Relaxed point defects in Li6Ga5N7 (R3m)

Each is one defect in a periodic cell, named by the atoms that it adds and removes. Nearby atoms may have rearranged, and its site needn't be the most stable one. Unless it was free, the lattice is the bulk crystal's, which may come from another functional.

N in place of one Ga atom (Ga34Li42N50, charge -1, atomic moments summing to 0.8 μB), loosely relaxed in r2SCAN:
126
Lattice="-6.5395 -5.6634 0 1.6349 -8.495 0 -3.2697 -1.8878 19.0905" pbc="T T T"
Ga -1.594 -10.369 0.64
Ga -4.864 -10.336 0.65
Ga -3.234 -7.529 0.628
Ga 0.047 -7.522 0.627
Ga -4.861 -4.695 0.583
Ga 0.025 -1.868 0.634
Ga -1.581 -4.71 0.651
Li -3.232 -11.312 2.147
Li -3.237 -5.638 2.134
Li -1.599 -8.462 2.179
Li -4.862 -8.392 2.233
Li 0.102 -5.667 2.245
Li -6.46 -5.615 2.165
Li -1.652 -2.851 2.248
N -6.506 -7.525 2.545
N -3.216 -7.517 2.548
N 0.06 -7.526 2.547
N -4.845 -4.689 2.455
N -1.605 -10.359 2.578
N -4.848 -10.33 2.568
N -1.587 -4.726 2.576
Li 0.07 -9.402 3.077
Li -3.236 -9.416 3.181
Li -1.605 -6.598 3.195
Li 0.028 -3.753 3.168
Li -4.645 -12.303 3.422
Li -4.816 -6.37 3.413
Li -3.363 -3.877 3.372
Li -1.721 -10.442 4.525
Li -4.906 -10.314 4.54
Li -6.296 -7.565 4.489
Li -3.247 -7.58 4.491
Li 0.131 -7.314 4.49
Li -1.582 -4.733 4.531
N 0.432 -9.184 5.025
N -4.927 -12.065 5.512
N -4.764 -6.744 5.508
N -6.567 -9.398 5.6
N -3.256 -9.438 5.587
N -1.592 -6.592 5.58
N -3.239 -3.775 5.587
N -0.298 -9.586 5.91
Ga -3.359 -5.665 6.243
Ga -3.311 -11.376 6.281
Li -6.216 -5.459 6.296
Ga -6.482 -11.326 6.358
Ga -4.912 -8.465 6.354
Ga -1.883 -8.334 6.437
Ga -1.651 -3.093 6.465
N -3.279 -11.33 8.245
N -3.29 -5.655 8.224
N -6.555 -11.313 8.287
N -4.912 -8.504 8.285
N -1.67 -8.47 8.315
N -6.551 -5.661 8.284
N -1.646 -2.846 8.337
Ga -4.911 -12.311 8.886
Ga -3.291 -9.465 8.918
Ga -6.526 -9.443 8.938
Ga 0.033 -9.404 8.887
Ga -4.945 -6.584 8.882
Ga -1.66 -6.567 8.914
Ga -3.309 -3.79 8.914
Li -1.643 -8.489 10.432
Li -6.543 -5.66 10.438
Li -1.649 -2.824 10.438
Li -6.535 -11.328 10.453
Li -3.289 -11.332 10.46
Li -4.902 -8.478 10.455
Li -3.29 -5.667 10.462
N -4.912 -12.263 10.847
N -3.276 -9.442 10.847
N -8.19 -6.604 10.838
N -4.905 -6.607 10.844
N -1.643 -6.594 10.843
N -3.284 -3.778 10.844
N -6.541 -9.432 10.859
Li -6.541 -13.214 11.44
Li -1.638 -10.379 11.441
Li -6.545 -7.541 11.444
Li -4.907 -10.377 11.461
Li -3.266 -7.55 11.455
Li -4.917 -4.722 11.454
Li -1.637 -4.71 11.453
Li -4.905 -12.267 12.768
Li -6.532 -9.424 12.775
Li -3.26 -9.438 12.772
Li -8.173 -6.6 12.764
Li -4.9 -6.606 12.767
Li -1.626 -6.598 12.769
Li -3.272 -3.77 12.769
N -6.525 -13.204 13.841
N -8.162 -10.372 13.839
N -4.888 -10.373 13.839
N -1.622 -10.374 13.843
N -6.522 -7.542 13.843
N -3.253 -7.541 13.839
N -4.89 -4.712 13.839
Ga -6.519 -11.314 14.575
Ga -3.253 -11.323 14.578
Ga -8.155 -8.485 14.574
Ga -4.879 -8.489 14.578
Ga -1.615 -8.485 14.577
Ga -6.52 -5.656 14.576
Ga -3.252 -5.655 14.578
N -6.512 -11.309 16.501
N -3.243 -11.321 16.506
N -8.144 -8.475 16.501
N -4.862 -8.49 16.505
N -1.605 -8.473 16.505
N -6.509 -5.655 16.503
N -3.237 -5.643 16.509
Ga -6.507 -13.192 17.132
Ga -8.143 -10.356 17.137
Ga -4.877 -10.373 17.143
Ga -1.612 -10.365 17.125
Ga -6.499 -7.542 17.129
Ga -3.239 -7.528 17.142
Ga -4.881 -4.711 17.143
N -9.779 -7.538 19.041
N -6.478 -7.539 19.045
N -6.501 -13.173 19.051
N -8.14 -10.353 19.061
N -4.86 -10.37 19.07
N -3.216 -7.524 19.069
N -4.87 -4.712 19.072

N in place of one Ga atom (Ga34Li42N50, charge -3, atomic moments summing to 0.7 μB), loosely relaxed in r2SCAN:
126
Lattice="-6.5395 -5.6634 0 1.6349 -8.495 0 -3.2697 -1.8878 19.0905" pbc="T T T"
Ga 0.064 -7.5 0.627
Ga -4.851 -4.693 0.605
Ga 0.048 -1.87 0.635
Ga -1.583 -10.357 0.651
Ga -4.855 -10.324 0.662
Ga -3.215 -7.522 0.659
Ga -1.572 -4.691 0.677
Li -3.23 -11.309 2.167
Li -1.572 -8.461 2.229
Li -6.451 -5.619 2.176
Li -3.225 -5.625 2.2
Li -4.834 -8.388 2.28
Li 0.117 -5.653 2.276
Li -1.638 -2.829 2.309
N -1.609 -10.358 2.549
N -6.483 -7.527 2.505
N 0.076 -7.502 2.499
N -4.843 -4.683 2.464
N -4.838 -10.317 2.567
N -3.192 -7.509 2.565
N -1.575 -4.709 2.59
Li 0.096 -9.376 3.082
Li -3.214 -9.433 3.24
Li -1.576 -6.588 3.234
Li 0.04 -3.727 3.192
Li -4.671 -12.315 3.428
Li -4.84 -6.372 3.441
Li -3.4 -3.823 3.419
Li -1.499 -10.308 4.548
Li -3.225 -7.577 4.537
Li -6.403 -7.513 4.511
Li 0.125 -7.443 4.504
Li -4.91 -10.319 4.556
Li -1.598 -4.691 4.575
N 0.252 -9.291 4.881
N -4.937 -12.079 5.515
N -4.775 -6.738 5.52
N -6.576 -9.401 5.625
N -3.27 -9.438 5.583
N -1.603 -6.603 5.603
N -3.232 -3.793 5.604
N -0.286 -9.585 6.102
Ga -3.297 -11.385 6.227
Ga -3.364 -5.673 6.24
Li -6.403 -5.575 6.229
Ga -6.499 -11.328 6.328
Ga -4.906 -8.47 6.322
Ga -1.774 -8.418 6.43
Ga -1.661 -2.96 6.459
N -3.28 -11.333 8.241
N -3.301 -5.663 8.247
N -6.559 -11.331 8.288
N -4.928 -8.512 8.285
N -6.548 -5.665 8.319
N -1.705 -8.465 8.359
N -1.654 -2.885 8.38
Ga 0.017 -9.419 8.838
Ga -4.909 -12.317 8.854
Ga -6.539 -9.459 8.919
Ga -3.304 -9.467 8.9
Ga -4.95 -6.594 8.858
Ga -1.67 -6.578 8.899
Ga -3.312 -3.799 8.9
Li -6.537 -11.337 10.434
Li -3.297 -11.339 10.444
Li -4.909 -8.487 10.438
Li -1.649 -8.497 10.404
Li -6.554 -5.669 10.408
Li -3.297 -5.674 10.447
Li -1.656 -2.83 10.41
N -4.916 -12.268 10.845
N -8.195 -6.61 10.839
N -4.909 -6.618 10.847
N -3.287 -9.451 10.854
N -6.542 -9.443 10.865
N -1.647 -6.594 10.852
N -3.298 -3.786 10.855
Li -6.546 -13.223 11.406
Li -4.912 -10.384 11.442
Li -1.642 -10.383 11.412
Li -3.269 -7.557 11.433
Li -6.553 -7.546 11.411
Li -4.928 -4.732 11.427
Li -1.641 -4.711 11.433
Li -4.909 -12.276 12.749
Li -8.173 -6.601 12.744
Li -6.531 -9.422 12.759
Li -3.261 -9.443 12.756
Li -4.906 -6.612 12.751
Li -1.621 -6.6 12.753
Li -3.279 -3.77 12.753
N -6.523 -13.204 13.842
N -8.158 -10.37 13.837
N -4.888 -10.37 13.839
N -1.622 -10.373 13.845
N -6.521 -7.541 13.844
N -3.252 -7.539 13.838
N -4.892 -4.711 13.841
Ga -6.516 -11.315 14.569
Ga -3.254 -11.321 14.573
Ga -8.153 -8.484 14.568
Ga -4.878 -8.485 14.574
Ga -1.613 -8.483 14.571
Ga -6.52 -5.656 14.575
Ga -3.249 -5.652 14.568
N -6.503 -11.307 16.492
N -3.24 -11.308 16.498
N -8.131 -8.479 16.493
N -4.858 -8.476 16.501
N -1.602 -8.475 16.496
N -6.505 -5.65 16.501
N -3.236 -5.634 16.495
Ga -6.508 -13.189 17.138
Ga -8.134 -10.359 17.137
Ga -4.873 -10.362 17.145
Ga -1.598 -10.366 17.125
Ga -6.496 -7.536 17.142
Ga -3.228 -7.515 17.141
Ga -4.876 -4.698 17.143
N -6.495 -13.171 19.043
N -8.113 -10.349 19.043
N -9.764 -7.531 19.023
N -6.466 -7.531 19.05
N -3.212 -7.497 19.05
N -4.85 -10.354 19.054
N -4.862 -4.704 19.053

Li in place of one N atom (Ga35Li43N48, charge +2), loosely relaxed in r2SCAN:
126
Lattice="-6.5395 -5.6634 0 1.6349 -8.495 0 -3.2697 -1.8878 19.0905" pbc="T T T"
Ga -4.886 -10.368 0.645
Ga -1.615 -10.368 0.645
Ga -3.25 -7.539 0.646
Ga 0.021 -7.54 0.642
Ga -4.885 -4.705 0.646
Ga -1.612 -4.705 0.647
Ga 0.022 -1.874 0.647
Li -3.25 -11.313 2.187
Li -4.884 -8.482 2.192
Li -1.613 -8.482 2.189
Li -6.52 -5.651 2.19
Li -3.25 -5.651 2.184
Li 0.021 -5.653 2.189
Li -1.614 -2.818 2.185
N -4.885 -10.37 2.569
N -1.615 -10.37 2.569
N -6.518 -7.538 2.57
N -3.25 -7.54 2.57
N 0.02 -7.539 2.566
N -4.885 -4.707 2.569
N -1.614 -4.708 2.57
Li -4.885 -12.257 3.17
Li -3.25 -9.426 3.17
Li 0.018 -9.427 3.171
Li -4.887 -6.594 3.172
Li -1.618 -6.594 3.169
Li -3.251 -3.763 3.169
Li 0.018 -3.764 3.168
Li -4.882 -10.367 4.5
Li -1.615 -10.37 4.499
Li -6.525 -7.546 4.501
Li -3.253 -7.537 4.501
Li 0.017 -7.536 4.497
Li -4.886 -4.707 4.499
Li -1.615 -4.706 4.5
N -4.886 -12.26 5.603
N -6.523 -9.427 5.611
N -3.253 -9.425 5.609
N 0.014 -9.431 5.604
N -4.888 -6.595 5.604
N -1.617 -6.593 5.605
N -3.254 -3.764 5.602
Ga -6.523 -11.315 6.308
Ga -3.254 -11.314 6.305
Ga -4.892 -8.478 6.312
Ga -1.619 -8.479 6.307
Ga -6.529 -5.653 6.301
Ga -3.257 -5.647 6.306
Ga -1.628 -2.821 6.31
N -6.518 -11.316 8.259
N -3.267 -11.309 8.257
N -4.894 -8.477 8.266
N -1.619 -8.48 8.261
N -6.534 -5.659 8.251
N -3.261 -5.657 8.259
N -1.627 -2.82 8.265
Ga -4.894 -12.262 8.844
Ga -6.522 -9.434 8.865
Ga -3.253 -9.412 8.853
Ga -0.004 -9.437 8.857
Ga -4.888 -6.602 8.853
Ga -1.607 -6.592 8.855
Ga -3.265 -3.767 8.879
Li -6.53 -5.657 10.215
Li -3.314 -11.274 10.326
Li -3.241 -5.701 10.342
Li -6.503 -11.323 10.394
Li -4.879 -8.481 10.411
Li -1.616 -8.474 10.397
Li -1.607 -2.822 10.369
N -6.542 -9.443 10.816
N -3.241 -9.439 10.814
N -1.639 -6.571 10.811
N -4.859 -12.319 10.854
N -8.132 -6.594 10.861
N -4.914 -6.543 10.856
Li -6.603 -13.153 11.431
Li -4.894 -10.352 11.439
Li -6.52 -7.626 11.407
Li -3.234 -7.551 11.425
Li -4.813 -4.66 11.42
Li -1.646 -10.286 11.49
Li -1.514 -4.773 11.549
Li -6.522 -5.654 12.171
Li -4.877 -12.064 12.814
Li -6.489 -9.405 12.807
Li -3.283 -9.413 12.801
Li -8.288 -6.699 12.835
Li -4.713 -6.687 12.815
Li -1.643 -6.632 12.804
Li -3.234 -3.755 13
N -6.489 -13.219 13.781
N -8.154 -10.366 13.804
N -1.621 -10.387 13.817
N -4.889 -10.348 13.831
N -6.508 -7.502 13.789
N -3.229 -7.548 13.836
N -4.895 -4.712 13.771
Ga -6.518 -11.316 14.597
Ga -3.261 -11.3 14.613
Ga -8.118 -8.481 14.618
Ga -4.876 -8.479 14.614
Ga -1.605 -8.486 14.607
Ga -3.236 -5.667 14.614
Ga -6.51 -5.646 14.637
N -6.518 -11.322 16.508
N -3.246 -11.317 16.514
N -8.139 -8.481 16.52
N -4.879 -8.48 16.519
N -1.602 -8.487 16.515
N -6.508 -5.649 16.528
N -3.247 -5.647 16.515
Ga -6.516 -13.199 17.172
Ga -8.15 -10.371 17.164
Ga -4.887 -10.37 17.162
Ga -1.61 -10.372 17.164
Ga -6.509 -7.537 17.177
Ga -3.244 -7.537 17.164
Ga -4.878 -4.701 17.176
N -6.519 -13.201 19.084
N -8.151 -10.369 19.079
N -4.884 -10.371 19.077
N -9.784 -7.54 19.079
N -6.515 -7.539 19.088
N -3.246 -7.541 19.079
N -4.881 -4.706 19.087

Li in place of one N atom (Ga35Li43N48, charge -2), loosely relaxed in r2SCAN:
126
Lattice="-6.5395 -5.6634 0 1.6349 -8.495 0 -3.2697 -1.8878 19.0905" pbc="T T T"
N -3.271 -5.702 0.008
Ga -4.883 -10.438 0.597
Ga -1.635 -10.378 0.634
Ga -3.268 -7.591 0.625
Ga -0.006 -7.586 0.615
Ga -4.953 -4.782 0.641
Ga -1.589 -4.778 0.644
Ga -0.025 -1.94 0.587
Li -4.91 -8.533 2.141
Li -3.26 -11.369 2.171
Li -1.634 -8.518 2.189
Li -6.557 -5.709 2.174
Li -3.269 -5.695 2.161
Li 0.017 -5.704 2.181
Li -1.645 -2.87 2.17
N -6.549 -7.591 2.545
N -4.894 -10.423 2.552
N -1.636 -10.415 2.57
N -3.272 -7.587 2.573
N -0.002 -7.583 2.569
N -4.912 -4.758 2.575
N -1.627 -4.753 2.578
Li -4.902 -12.302 3.194
Li -3.279 -9.467 3.181
Li -0.004 -9.472 3.194
Li -4.909 -6.645 3.179
Li -1.64 -6.631 3.202
Li -3.271 -3.809 3.212
Li 0.005 -3.802 3.175
Li -4.904 -10.396 4.512
Li -1.641 -10.39 4.521
Li -6.536 -7.572 4.509
Li -3.275 -7.572 4.518
Li -0.001 -7.566 4.518
Li -4.912 -4.744 4.52
Li -1.62 -4.73 4.526
N -4.906 -12.271 5.569
N -6.538 -9.439 5.574
N -3.273 -9.438 5.574
N -0.003 -9.438 5.567
N -4.91 -6.61 5.569
N -1.637 -6.607 5.576
N -3.271 -3.773 5.57
Ga -6.54 -11.324 6.341
Ga -3.278 -11.321 6.338
Ga -4.909 -8.49 6.343
Ga -1.641 -8.491 6.341
Ga -6.546 -5.66 6.336
Ga -3.279 -5.659 6.335
Ga -1.637 -2.822 6.338
N -3.288 -5.634 8.25
N -6.541 -11.302 8.259
N -3.275 -11.296 8.254
N -4.906 -8.469 8.261
N -1.641 -8.469 8.258
N -6.544 -5.633 8.25
N -1.629 -2.794 8.253
Ga -4.897 -12.247 8.949
Ga -6.536 -9.414 8.934
Ga -3.269 -9.413 8.947
Ga 0.005 -9.394 8.946
Ga -4.92 -6.581 8.947
Ga -1.649 -6.575 8.923
Ga -3.266 -3.739 8.919
Li -6.535 -11.304 10.497
Li -3.256 -11.289 10.53
Li -4.902 -8.478 10.525
Li -1.647 -8.442 10.523
Li -6.537 -5.609 10.54
Li -3.292 -5.621 10.491
Li -1.631 -2.778 10.485
N -6.537 -9.409 10.846
N -1.662 -6.556 10.821
N -3.246 -3.721 10.815
N -4.9 -12.243 10.86
N -3.27 -9.404 10.859
N -8.164 -6.554 10.859
N -4.924 -6.569 10.86
Li -6.542 -7.517 11.512
Li -1.626 -4.674 11.483
Li -6.579 -13.15 11.569
Li -4.904 -10.419 11.598
Li -1.583 -10.299 11.577
Li -3.333 -7.488 11.585
Li -4.847 -4.655 11.577
Li -6.543 -9.416 12.826
Li -3.29 -9.399 12.817
Li -1.688 -6.517 12.772
Li -3.175 -3.686 12.777
Li -4.895 -12.512 12.993
Li -8.006 -6.437 12.992
Li -5.094 -6.443 12.999
N -6.726 -13.077 13.696
N -4.691 -4.571 13.671
N -4.885 -10.374 13.806
N -8.144 -10.316 13.777
N -1.595 -10.299 13.805
N -3.338 -7.519 13.801
N -6.543 -7.535 13.946
Ga -6.545 -11.321 14.52
Ga -3.211 -11.319 14.51
Ga -1.652 -8.415 14.519
Ga -3.26 -5.603 14.512
Ga -8.17 -8.465 14.587
Ga -4.917 -8.493 14.592
Ga -6.534 -5.859 15.704
N -6.55 -11.271 16.481
N -3.178 -11.284 16.471
N -4.869 -8.665 16.527
N -8.265 -8.63 16.523
N -1.765 -8.493 16.475
N -3.161 -5.734 16.466
Ga -6.662 -13.192 16.9
Ga -4.781 -4.702 16.878
Ga -4.859 -10.499 17.092
Ga -8.173 -10.444 17.124
Ga -1.602 -10.348 17.093
Ga -6.559 -7.788 17.058
Ga -3.348 -7.579 17.096
Li -6.533 -5.705 18.136
N -6.507 -13.273 19.017
N -4.933 -4.781 19.011
N -8.171 -10.43 19.087
N -4.901 -10.418 19.071
N -3.259 -7.593 19.071
N -3.286 -1.929 19.068

Li in place of one N atom (Ga35Li43N48, charge -1, atomic moments summing to 0.7 μB), loosely relaxed in r2SCAN:
126
Lattice="-6.5395 -5.6634 0 1.6349 -8.495 0 -3.2697 -1.8878 19.0905" pbc="T T T"
Ga -4.869 -10.419 0.601
Ga -1.634 -10.359 0.639
Ga -3.26 -7.571 0.631
Ga 0.002 -7.572 0.629
Ga -4.955 -4.764 0.645
Ga -0.011 -1.923 0.601
Ga -1.572 -4.765 0.654
Li -4.902 -8.517 2.15
Li -3.254 -11.353 2.191
Li -1.628 -8.5 2.198
Li -6.551 -5.694 2.188
Li -3.264 -5.671 2.179
Li 0.026 -5.687 2.191
Li -1.64 -2.853 2.184
N -4.884 -10.405 2.549
N -6.544 -7.578 2.546
N -1.632 -10.399 2.566
N -3.266 -7.561 2.565
N 0.004 -7.568 2.573
N -4.905 -4.743 2.569
N -1.622 -4.737 2.574
Li -4.898 -12.288 3.206
Li -0.001 -9.458 3.207
Li -3.273 -9.448 3.191
Li -4.906 -6.63 3.188
Li -1.632 -6.614 3.211
Li -3.266 -3.793 3.221
Li 0.012 -3.789 3.187
Li -4.898 -10.387 4.521
Li -1.64 -10.382 4.53
Li -6.536 -7.562 4.52
Li -3.272 -7.556 4.527
Li 0.002 -7.556 4.529
Li -4.909 -4.735 4.53
Li -1.618 -4.721 4.535
N -4.908 -12.267 5.572
N -6.541 -9.435 5.574
N -3.275 -9.434 5.572
N -0.006 -9.436 5.57
N -4.912 -6.606 5.571
N -1.639 -6.602 5.576
N -3.274 -3.77 5.57
Ga -6.543 -11.32 6.344
Ga -3.279 -11.319 6.341
Ga -4.912 -8.489 6.344
Ga -1.643 -8.488 6.342
Ga -6.549 -5.658 6.342
Ga -3.281 -5.656 6.338
Ga -1.641 -2.821 6.341
N -6.55 -11.306 8.262
N -3.283 -11.304 8.259
N -4.914 -8.476 8.264
N -1.648 -8.476 8.26
N -6.553 -5.64 8.259
N -3.294 -5.641 8.255
N -1.642 -2.805 8.259
Ga -4.909 -12.251 8.942
Ga -6.546 -9.419 8.93
Ga -3.276 -9.421 8.939
Ga -0.009 -9.408 8.94
Ga -4.925 -6.589 8.94
Ga -1.655 -6.584 8.92
Ga -3.279 -3.751 8.922
Li -6.547 -11.308 10.491
Li -3.269 -11.298 10.515
Li -4.907 -8.487 10.509
Li -1.656 -8.457 10.512
Li -6.553 -5.62 10.507
Li -3.296 -5.635 10.485
Li -1.648 -2.796 10.483
N -1.668 -6.568 10.823
N -3.267 -3.739 10.83
N -4.911 -12.253 10.86
N -6.547 -9.415 10.85
N -3.278 -9.416 10.857
N -8.175 -6.569 10.861
N -4.933 -6.579 10.861
Li -6.583 -13.165 11.536
Li -6.551 -7.524 11.462
Li -4.884 -4.681 11.534
Li -1.639 -4.685 11.486
Li -4.914 -10.415 11.569
Li -1.599 -10.324 11.56
Li -3.332 -7.504 11.56
Li -6.55 -9.412 12.814
Li -3.291 -9.419 12.8
Li -1.69 -6.542 12.762
Li -3.23 -3.721 12.784
Li -4.916 -12.482 12.937
Li -8.021 -6.453 12.94
Li -5.083 -6.475 12.948
N -6.715 -13.099 13.715
N -4.896 -10.375 13.82
N -8.16 -10.319 13.792
N -1.618 -10.333 13.819
N -3.333 -7.528 13.809
N -4.778 -4.633 13.771
N -6.544 -7.495 14.021
Ga -6.552 -11.328 14.518
Ga -3.238 -11.329 14.532
Ga -1.656 -8.439 14.514
Ga -3.255 -5.629 14.526
Ga -8.189 -8.471 14.582
Ga -4.899 -8.502 14.59
Ga -6.495 -5.811 15.482
N -6.523 -11.285 16.477
N -3.194 -11.347 16.489
N -8.221 -8.573 16.528
N -4.847 -8.648 16.528
N -1.757 -8.52 16.468
N -3.109 -5.73 16.474
Ga -6.653 -13.218 16.883
Ga -4.724 -4.765 16.944
Ga -4.847 -10.498 17.111
Ga -8.125 -10.422 17.13
Ga -1.621 -10.364 17.107
Ga -6.503 -7.798 17.079
Ga -3.307 -7.581 17.114
Li -6.534 -5.696 18.155
N -6.497 -13.266 18.994
N -4.926 -4.774 19.005
N -8.157 -10.408 19.083
N -4.895 -10.4 19.075
N -6.529 -7.553 19.067
N -3.244 -7.579 19.075
N -3.282 -1.92 19.07

Li in place of one Ga atom (Ga34Li43N49, charge -2), loosely relaxed in r2SCAN:
126
Lattice="-6.5395 -5.6634 0 1.6349 -8.495 0 -3.2697 -1.8878 19.0905" pbc="T T T"
N -3.272 -11.333 0.004
N -4.902 -8.488 0.004
N -1.625 -8.498 0.004
N -6.536 -5.665 0.004
N -3.263 -5.662 0.007
N 0.002 -5.663 0.009
N -1.632 -2.836 0.008
Ga -4.907 -10.374 0.675
Ga -1.639 -10.389 0.674
Ga -3.26 -7.55 0.675
Ga 0.01 -7.549 0.691
Ga -4.906 -4.728 0.691
Ga -1.633 -4.719 0.693
Ga -0.005 -1.881 0.692
Li -3.279 -11.337 2.239
Li -4.906 -8.481 2.237
Li -1.619 -8.5 2.238
Li -6.538 -5.664 2.277
Li -3.261 -5.672 2.261
Li 0.006 -5.653 2.26
Li -1.645 -2.833 2.261
N -4.905 -10.364 2.58
N -1.65 -10.395 2.579
N -3.25 -7.558 2.58
N 0.011 -7.551 2.603
N -6.543 -7.543 2.603
N -4.908 -4.729 2.602
N -1.633 -4.719 2.609
Li -3.27 -9.438 3.236
Li -4.903 -12.237 3.297
Li -0.031 -9.455 3.297
Li -4.876 -6.626 3.296
Li -1.597 -6.623 3.299
Li -3.302 -3.798 3.299
Li -0.004 -3.735 3.298
Li -1.676 -10.401 4.558
Li -4.9 -10.339 4.557
Li -3.233 -7.572 4.557
Li 0.135 -7.625 4.645
Li -6.544 -7.399 4.646
Li -5.03 -4.8 4.644
Li -1.633 -4.717 4.588
N -4.905 -12.153 5.491
N -0.106 -9.499 5.488
N -4.804 -6.663 5.493
N -6.554 -9.409 5.58
N -3.272 -9.437 5.577
N -1.6 -6.603 5.58
N -3.29 -3.8 5.579
Ga -6.492 -11.329 6.291
Ga -3.322 -11.342 6.287
Ga -1.6 -8.521 6.287
Ga -4.901 -8.445 6.288
Ga -3.299 -5.698 6.29
Ga -1.661 -2.786 6.288
Li -6.543 -5.661 6.396
N -6.538 -11.321 8.246
N -3.275 -11.322 8.243
N -4.906 -8.487 8.244
N -1.637 -8.496 8.243
N -3.273 -5.668 8.245
N -1.646 -2.827 8.245
N -6.543 -5.659 8.335
Ga -4.903 -12.309 8.858
Ga -6.54 -9.434 8.851
Ga -3.272 -9.437 8.855
Ga 0.035 -9.418 8.858
Ga -4.942 -6.585 8.858
Ga -1.633 -6.608 8.851
Ga -3.275 -3.778 8.852
Li -6.531 -11.325 10.399
Li -3.278 -11.327 10.402
Li -4.904 -8.486 10.401
Li -1.631 -8.498 10.402
Li -6.541 -5.662 10.414
Li -3.276 -5.67 10.4
Li -1.641 -2.822 10.399
N -4.906 -12.257 10.837
N -6.543 -9.433 10.808
N -3.271 -9.437 10.811
N -8.187 -6.611 10.836
N -4.896 -6.612 10.836
N -1.631 -6.606 10.808
N -3.273 -3.778 10.809
Li -6.535 -13.214 11.405
Li -4.905 -10.376 11.402
Li -1.639 -10.385 11.403
Li -3.265 -7.552 11.402
Li -6.541 -7.546 11.406
Li -4.908 -4.721 11.406
Li -1.635 -4.718 11.387
Li -6.543 -9.437 12.748
Li -1.632 -6.605 12.748
Li -3.27 -3.779 12.748
Li -4.905 -12.267 12.76
Li -3.27 -9.438 12.751
Li -8.178 -6.607 12.759
Li -4.902 -6.609 12.759
N -6.539 -13.213 13.866
N -8.174 -10.381 13.86
N -4.904 -10.38 13.864
N -1.635 -10.383 13.862
N -6.539 -7.551 13.864
N -3.267 -7.551 13.863
N -4.903 -4.718 13.865
Ga -6.535 -11.326 14.598
Ga -3.264 -11.329 14.598
Ga -8.17 -8.496 14.598
Ga -4.901 -8.496 14.599
Ga -1.632 -8.496 14.599
Ga -6.535 -5.665 14.599
Ga -3.265 -5.665 14.598
N -6.535 -11.327 16.532
N -3.264 -11.33 16.532
N -8.169 -8.493 16.533
N -4.898 -8.497 16.533
N -1.632 -8.496 16.533
N -6.536 -5.665 16.534
N -3.264 -5.663 16.533
Ga -6.54 -13.214 17.173
Ga -8.172 -10.378 17.174
Ga -4.9 -10.383 17.173
Ga -1.634 -10.382 17.174
Ga -6.535 -7.55 17.174
Ga -3.269 -7.549 17.176
Ga -4.902 -4.72 17.175

Ga in place of one N atom (Ga36Li42N48, charge +2), loosely relaxed in r2SCAN:
126
Lattice="-6.5395 -5.6634 0 1.6349 -8.495 0 -3.2697 -1.8878 19.0905" pbc="T T T"
N -3.263 -11.345 0.022
N -4.904 -8.518 0.011
N -1.638 -8.514 0.013
N -3.264 -5.68 0.011
N -0.002 -5.68 0.022
N -1.635 -2.856 0.012
N -0.001 -0.02 0.019
Ga -4.904 -10.4 0.66
Ga -1.633 -10.399 0.661
Ga -3.272 -7.567 0.654
Ga -0.006 -7.569 0.658
Ga -4.903 -4.739 0.657
Ga -1.638 -4.736 0.664
Ga -0.002 -1.909 0.655
Li -3.267 -11.344 2.19
Li -4.905 -8.517 2.192
Li -1.638 -8.512 2.194
Li -6.541 -5.681 2.187
Li -3.269 -5.679 2.195
Li 0 -5.682 2.189
Li -1.635 -2.85 2.201
N -4.903 -10.402 2.578
N -1.633 -10.398 2.58
N -6.539 -7.571 2.574
N -3.272 -7.567 2.574
N -0.001 -7.57 2.575
N -4.904 -4.738 2.575
N -1.636 -4.737 2.582
Li -4.904 -12.288 3.173
Li -3.27 -9.454 3.175
Li 0.001 -9.455 3.17
Li -4.906 -6.625 3.154
Li -1.635 -6.625 3.165
Li -3.273 -3.79 3.176
Li -0.002 -3.796 3.172
Li -4.915 -10.389 4.48
Li -1.63 -10.393 4.487
Li -6.522 -7.566 4.477
Li -3.273 -7.552 4.482
Li 0.008 -7.569 4.478
Li -4.904 -4.75 4.482
Li -1.643 -4.749 4.486
N -4.915 -12.299 5.564
N -6.518 -9.462 5.573
N -3.263 -9.445 5.578
N 0 -9.449 5.573
N -4.903 -6.619 5.586
N -1.641 -6.617 5.579
N -3.268 -3.787 5.579
Ga -3.291 -11.343 6.243
Ga -1.617 -2.848 6.248
Ga -6.547 -11.349 6.267
Ga -4.897 -8.499 6.277
Ga -1.633 -8.495 6.26
Ga -6.54 -5.684 6.27
Ga -3.275 -5.667 6.287
N -6.559 -11.357 8.222
N -3.353 -11.325 8.17
N -4.868 -8.497 8.241
N -1.628 -8.496 8.225
N -6.548 -5.704 8.228
N -3.283 -5.661 8.236
N -1.556 -2.832 8.174
Ga -3.253 -9.459 8.748
Ga -4.966 -12.344 8.801
Ga -6.464 -9.489 8.795
Ga 0.005 -9.463 8.761
Ga -1.655 -6.583 8.835
Ga -3.27 -3.714 8.782
Ga -4.906 -6.611 8.861
Li -3.479 -11.351 10.165
Li -1.635 -8.475 10.21
Li -1.429 -2.863 10.17
Li -6.564 -11.347 10.387
Li -4.835 -8.549 10.396
Li -6.566 -5.716 10.428
Li -3.272 -5.646 10.35
N -4.92 -12.328 10.784
N -6.498 -9.467 10.781
N -3.147 -9.531 10.816
N -8.284 -6.699 10.815
N -4.895 -6.589 10.821
N -1.667 -6.625 10.85
Ga -3.273 -2.391 11.263
Li -6.482 -7.614 11.446
Li -6.504 -13.178 11.476
Li -4.943 -10.461 11.467
Li -3.326 -7.502 11.484
Li -4.952 -4.695 11.569
Li -1.589 -4.66 11.569
Li -1.632 -8.645 12.253
Li -4.909 -12.284 12.838
Li -3.387 -9.676 12.847
Li -6.511 -9.434 12.838
Li -8.055 -6.863 12.839
Li -4.925 -6.608 12.829
Li -1.66 -6.47 12.857
Li -3.277 -3.75 13.173
N -6.576 -13.256 13.792
N -4.924 -10.421 13.849
N -6.516 -7.585 13.849
N -3.24 -7.594 13.795
N -8.182 -10.391 13.878
N -4.915 -4.741 13.867
N -1.637 -10.337 14.027
Ga -6.547 -11.351 14.627
Ga -4.882 -8.519 14.621
Ga -6.55 -5.687 14.62
Ga -3.3 -11.342 14.692
Ga -8.141 -8.508 14.692
Ga -1.63 -8.496 14.709
Ga -3.283 -5.719 14.652
N -6.532 -11.357 16.535
N -4.893 -8.517 16.532
N -6.55 -5.691 16.533
N -3.277 -11.356 16.584
N -8.168 -8.518 16.583
N -1.633 -8.486 16.594
N -3.268 -5.688 16.554
Ga -6.532 -13.227 17.204
Ga -8.165 -10.41 17.19
Ga -4.912 -10.398 17.194
Ga -1.639 -10.391 17.198
Ga -6.531 -7.573 17.191
Ga -3.279 -7.566 17.205
Ga -4.917 -4.751 17.19
